Relaxed structures: Fm-3m NaBr(100) on P63/mmc InGaO3(11-20)

4 cells of NaBr(100) on 1 of InGaO3(11-20), with [001] along [1-100]; the film is strained by +2.1% and −2.3% in the plane and +0.3% along its normal. The learned potential PET-MAD placed the film on the substrate, for up to three pairs of terminations. DFT then relaxed up to 6 Å on each side of the interface, with the rest of the substrate held and the rest of the film rigid, and the same atoms of each slab alone.

The interface (28 Br, 22 Ga, 22 In, 28 Na and 66 O atoms), relaxed in r2SCAN+rVV10:
166
Lattice="5.753 0 0 0 12.0271 0 0 0 50.4" pbc="T T F"
O 4.141 1.071 6.801
O 3.847 4.84 6.753
O 1.613 7.084 6.801
O 1.907 10.853 6.757
O 0.245 3.335 6.86
O 5.511 9.346 6.858
Ga 4.187 2.96 7.034
In 0.028 5.654 6.958
Ga 1.568 8.974 7.034
In 5.726 11.667 6.958
In 2.872 0.064 8.377
O 0.965 1.006 8.398
In 2.881 6.08 8.376
O 4.788 7.021 8.397
O 2.98 2.9 8.502
Ga 1.085 2.981 8.489
O 2.774 8.911 8.502
Ga 4.669 8.995 8.488
O 1.109 4.961 8.662
O 4.646 10.973 8.662
O 0.05 2.939 10.123
O 3.876 4.973 10.118
O 5.703 8.95 10.122
O 1.877 10.986 10.118
In 5.741 0.053 10.168
O 3.823 1.057 10.172
Ga 3.882 3.018 10.184
In 0.012 6.068 10.168
O 1.93 7.071 10.172
Ga 1.872 9.032 10.184
In 2.877 0 11.805
O 0.959 1.052 11.805
Ga 0.959 3.007 11.805
O 2.877 3.007 11.805
O 0.959 4.962 11.805
In 2.877 6.014 11.805
O 4.794 7.065 11.805
O 2.877 9.02 11.805
Ga 4.794 9.02 11.805
O 4.794 10.976 11.805
In 0 0 13.466
O 3.835 1.052 13.466
O 0 3.007 13.466
Ga 3.835 3.007 13.466
O 3.835 4.962 13.466
In 0 6.014 13.466
O 1.918 7.065 13.466
O 0 9.02 13.466
Ga 1.918 9.02 13.466
O 1.918 10.976 13.466
In 2.877 0 15.127
O 0.959 1.052 15.127
Ga 0.959 3.007 15.127
O 2.877 3.007 15.127
O 0.959 4.962 15.127
In 2.877 6.014 15.127
O 4.794 7.065 15.127
O 2.877 9.02 15.127
Ga 4.794 9.02 15.127
O 4.794 10.976 15.127
In 0 0 16.787
O 3.835 1.052 16.787
O 0 3.007 16.787
Ga 3.835 3.007 16.787
O 3.835 4.962 16.787
In 0 6.014 16.787
O 1.918 7.065 16.787
O 0 9.02 16.787
Ga 1.918 9.02 16.787
O 1.918 10.976 16.787
In 2.877 0 18.448
O 0.959 1.052 18.448
Ga 0.959 3.007 18.448
O 2.877 3.007 18.448
O 0.959 4.962 18.448
In 2.877 6.014 18.448
O 4.794 7.065 18.448
O 2.877 9.02 18.448
Ga 4.794 9.02 18.448
O 4.794 10.976 18.448
O 3.856 1.04 20.132
Ga 3.855 2.992 20.084
O 0.019 3.061 20.121
O 3.83 4.954 20.077
In 5.747 5.974 20.085
O 1.896 7.054 20.132
Ga 1.897 9.005 20.084
O 5.733 9.075 20.121
O 1.922 10.967 20.077
In 0.005 11.988 20.085
O 1.049 1.071 21.631
O 4.702 7.085 21.631
O 2.903 3.111 21.742
O 2.848 9.124 21.742
Ga 0.998 3.029 21.79
O 0.929 4.985 21.847
In 2.884 5.926 21.81
Ga 4.754 9.042 21.79
O 4.822 10.999 21.846
In 2.868 11.94 21.81
In 5.752 0.306 23.299
Ga 4.009 3.03 23.281
In 5.751 6.319 23.299
Ga 1.742 9.044 23.282
O 3.773 1.1 23.408
O 0.109 2.729 23.439
O 4.042 4.96 23.413
O 1.977 7.113 23.408
O 5.641 8.743 23.439
O 1.709 10.974 23.413
Na 2.827 0.019 25.257
Na 2.922 6.033 25.257
Na 0.165 3.106 25.765
Br 2.987 3.074 25.807
Br 2.761 9.087 25.808
Na 5.583 9.119 25.765
Br 5.715 0.082 26.013
Br 0.034 6.096 26.013
Br 2.866 0.084 28.79
Br 0.041 3.098 28.778
Na 2.92 3.091 28.808
Br 2.879 6.097 28.79
Na 2.825 9.104 28.809
Br 5.704 9.112 28.778
Na 5.744 0.094 28.913
Na 0.001 6.107 28.913
Na 2.872 0.087 31.772
Br 5.749 0.087 31.772
Br 2.872 3.094 31.772
Na 5.749 3.094 31.772
Na 2.872 6.1 31.772
Br 5.749 6.1 31.772
Br 2.872 9.107 31.772
Na 5.749 9.107 31.772
Br 2.872 0.087 34.726
Na 5.749 0.087 34.726
Na 2.872 3.094 34.726
Br 5.749 3.094 34.726
Br 2.872 6.1 34.726
Na 5.749 6.1 34.726
Na 2.872 9.107 34.726
Br 5.749 9.107 34.726
Na 2.872 0.087 37.681
Br 5.749 0.087 37.681
Br 2.872 3.094 37.681
Na 5.749 3.094 37.681
Na 2.872 6.1 37.681
Br 5.749 6.1 37.681
Br 2.872 9.107 37.681
Na 5.749 9.107 37.681
Br 2.877 0.085 40.618
Br 0.001 3.092 40.618
Br 2.877 6.098 40.618
Br 0.001 9.105 40.618
Na 0.007 0.092 40.654
Na 2.883 3.099 40.654
Na 0.007 6.106 40.654
Na 2.883 9.113 40.654
Na 2.877 0.087 43.519
Na 0.001 3.093 43.519
Na 2.877 6.1 43.519
Na 0.001 9.107 43.519
Br 0.001 0.084 43.652
Br 2.877 3.09 43.652
Br 0.001 6.097 43.652
Br 2.877 9.104 43.652

The strained slab of Fm-3m NaBr(100) alone (28 Br and 28 Na atoms), relaxed in r2SCAN+rVV10:
56
Lattice="5.753 0 0 0 12.0271 0 0 0 32" pbc="T T F"
Br 5.751 0.09 7.08
Br 2.876 3.098 7.078
Br 5.752 6.104 7.082
Br 2.874 9.111 7.078
Na 2.873 0.097 7.216
Na 0.001 3.104 7.215
Na 2.876 6.111 7.212
Na 5.75 9.12 7.215
Br 2.873 0.088 10.106
Na 5.748 0.085 10.068
Na 2.874 3.095 10.063
Br 5.749 3.092 10.107
Br 2.873 6.1 10.107
Na 5.752 6.099 10.065
Na 2.872 9.108 10.063
Br 5.749 9.107 10.106
Na 2.869 0.088 13.042
Br 5.746 0.088 13.042
Br 2.869 3.095 13.042
Na 5.746 3.095 13.042
Na 2.869 6.102 13.042
Br 5.746 6.102 13.042
Br 2.869 9.109 13.042
Na 5.746 9.109 13.042
Br 2.869 0.088 15.997
Na 5.746 0.088 15.997
Na 2.869 3.095 15.997
Br 5.746 3.095 15.997
Br 2.869 6.102 15.997
Na 5.746 6.102 15.997
Na 2.869 9.109 15.997
Br 5.746 9.109 15.997
Na 2.869 0.088 18.951
Br 5.746 0.088 18.951
Br 2.869 3.095 18.951
Na 5.746 3.095 18.951
Na 2.869 6.102 18.951
Br 5.746 6.102 18.951
Br 2.869 9.109 18.951
Na 5.746 9.109 18.951
Na 0.004 0.094 21.925
Br 2.875 0.086 21.889
Na 2.88 3.101 21.925
Br 5.751 3.093 21.889
Na 0.004 6.107 21.925
Br 2.875 6.1 21.889
Na 2.88 9.114 21.925
Br 5.751 9.107 21.889
Na 2.875 0.088 24.789
Na 5.751 3.095 24.789
Na 2.875 6.102 24.789
Na 5.751 9.108 24.789
Br 5.751 0.085 24.922
Br 2.874 3.092 24.922
Br 5.751 6.098 24.922
Br 2.874 9.105 24.922
